Relaxed structures: In0.6875Ga0.3125As/In0.3125Al0.6875As on In0.625Al0.375As(001)

Each layer is strained to the substrate's lattice, and an alloy is one quasirandom cell.

A superlattice of the two layers (Al15As48Ga6In27), relaxed in r2SCAN:
96
Lattice="8.3835 0 0 0 8.3835 0 0 0 34.8812" pbc="T T T"
In 0.032 4.211 0.741
In 4.161 4.208 0.747
In 0.026 8.368 0.756
Ga 4.16 8.369 0.759
As 6.176 0.015 2.177
As 6.29 4.177 2.232
As 2.096 4.207 2.311
As 2.204 8.368 2.25
In 6.248 6.291 3.738
In 2.136 2.092 3.818
In 6.247 2.094 3.792
In 2.139 6.293 3.845
As 8.376 2.087 5.308
As 8.348 6.299 5.273
As 4.199 2.203 5.429
As 4.236 6.19 5.396
In 8.354 4.211 6.841
In 4.219 8.372 6.836
In 8.349 8.367 6.837
Ga 4.218 4.217 6.86
As 2.197 4.291 8.268
As 2.093 8.287 8.322
As 6.283 0.003 8.418
As 6.184 4.191 8.363
In 2.125 2.101 9.725
Ga 6.247 2.094 9.735
Ga 2.132 6.289 9.717
Ga 6.256 6.291 9.728
As 0.002 6.275 11.013
As 8.278 2.107 11.096
As 4.195 6.375 11.122
As 4.287 2.002 11.204
In 4.219 4.208 12.61
In 8.353 4.213 12.612
Ga 4.22 8.361 12.601
In 8.36 8.362 12.61
As 2.21 0.008 14.025
As 2.097 4.178 14.102
As 6.175 8.358 14.095
As 6.284 4.208 14.178
In 2.142 2.082 15.641
In 2.141 6.297 15.599
In 6.24 2.079 15.671
In 6.238 6.299 15.71
As 0.011 2.067 17.147
As 0.037 6.313 17.127
As 4.178 2.191 17.288
As 4.144 6.189 17.269
In 0.036 4.202 18.658
Al 4.159 4.202 18.712
In 0.041 8.37 18.708
In 4.155 8.371 18.714
As 6.204 4.285 20.082
As 2.182 4.185 20.211
As 6.292 8.292 20.189
As 2.096 0.005 20.321
Al 6.278 6.265 21.536
Al 2.109 2.115 21.605
In 6.279 2.122 21.574
Al 2.109 6.266 21.586
As 4.217 6.283 22.913
As 8.362 6.271 22.895
As 0.092 2.103 23.021
As 4.102 2.096 23.04
Al 4.2 4.223 24.291
Al 8.378 4.221 24.288
Al 4.199 8.348 24.296
Al 8.378 8.346 24.295
As 6.289 4.19 25.638
As 2.097 4.302 25.568
As 2.106 8.274 25.603
As 6.278 8.383 25.67
In 2.114 2.116 27.015
Al 6.275 2.116 27.017
Al 2.111 6.267 27.009
Al 6.276 6.266 27.004
As 0.009 6.268 28.288
As 8.284 2.11 28.412
As 4.185 6.181 28.359
As 4.297 2.2 28.481
In 0.004 4.232 29.933
Al 4.198 4.231 29.881
In 0.005 8.341 29.87
In 4.194 8.345 29.855
As 6.167 4.317 31.348
As 2.225 4.199 31.386
As 6.286 8.267 31.385
As 2.104 8.382 31.423
Al 2.135 2.092 32.737
Al 2.132 6.296 32.747
In 6.251 2.099 32.76
Al 6.252 6.295 32.795
As 0.013 6.282 34.033
As 0.112 2.104 34.104
As 4.081 1.997 34.223
As 4.177 6.388 34.155
